Relaxed crystal structures

SrClF (R-3m), relaxed in r2SCAN+rVV10:
{"group": "R-3m", "cell": {"a": 4.245, "c": 26.657}, "sites": [["Sr", "6c", 0, 0, 0.228], ["F", "6c", 0, 0, 0.1364], ["Cl", "6c", 0, 0, 0.3841]]}

CaCl2 (R-3m), relaxed in r2SCAN+rVV10:
{"group": "R-3m", "cell": {"a": 4.088, "c": 34.135}, "sites": [["Ca", "6c", 0, 0, 0.0841], ["Cl", "6c", 0, 0, 0.3765], ["Cl", "6c", 0, 0, 0.2086]]}

CaCl2 (R-3m), relaxed in r2SCAN:
{"group": "R-3m", "cell": {"a": 4.11, "c": 35.638}, "sites": [["Ca", "6c", 0, 0, 0.0843], ["Cl", "6c", 0, 0, 0.3785], ["Cl", "6c", 0, 0, 0.21]]}

CaBr2 (R-3m), relaxed in r2SCAN+rVV10:
{"group": "R-3m", "cell": {"a": 4.226, "c": 37.466}, "sites": [["Ca", "6c", 0, 0, 0.0834], ["Br", "6c", 0, 0, 0.3751], ["Br", "6c", 0, 0, 0.2084]]}

LaOBr (R-3m), relaxed in r2SCAN+rVV10:
{"group": "R-3m", "cell": {"a": 4.086, "c": 30.264}, "sites": [["La", "6c", 0, 0, 0.2166], ["O", "6c", 0, 0, 0.1376], ["Br", "6c", 0, 0, 0.385]]}

MgI2 (R-3m), relaxed in r2SCAN+rVV10:
{"group": "R-3m", "cell": {"a": 4.154, "c": 41.346}, "sites": [["Mg", "6c", 0, 0, 0.0832], ["I", "6c", 0, 0, 0.3762], ["I", "6c", 0, 0, 0.2098]]}
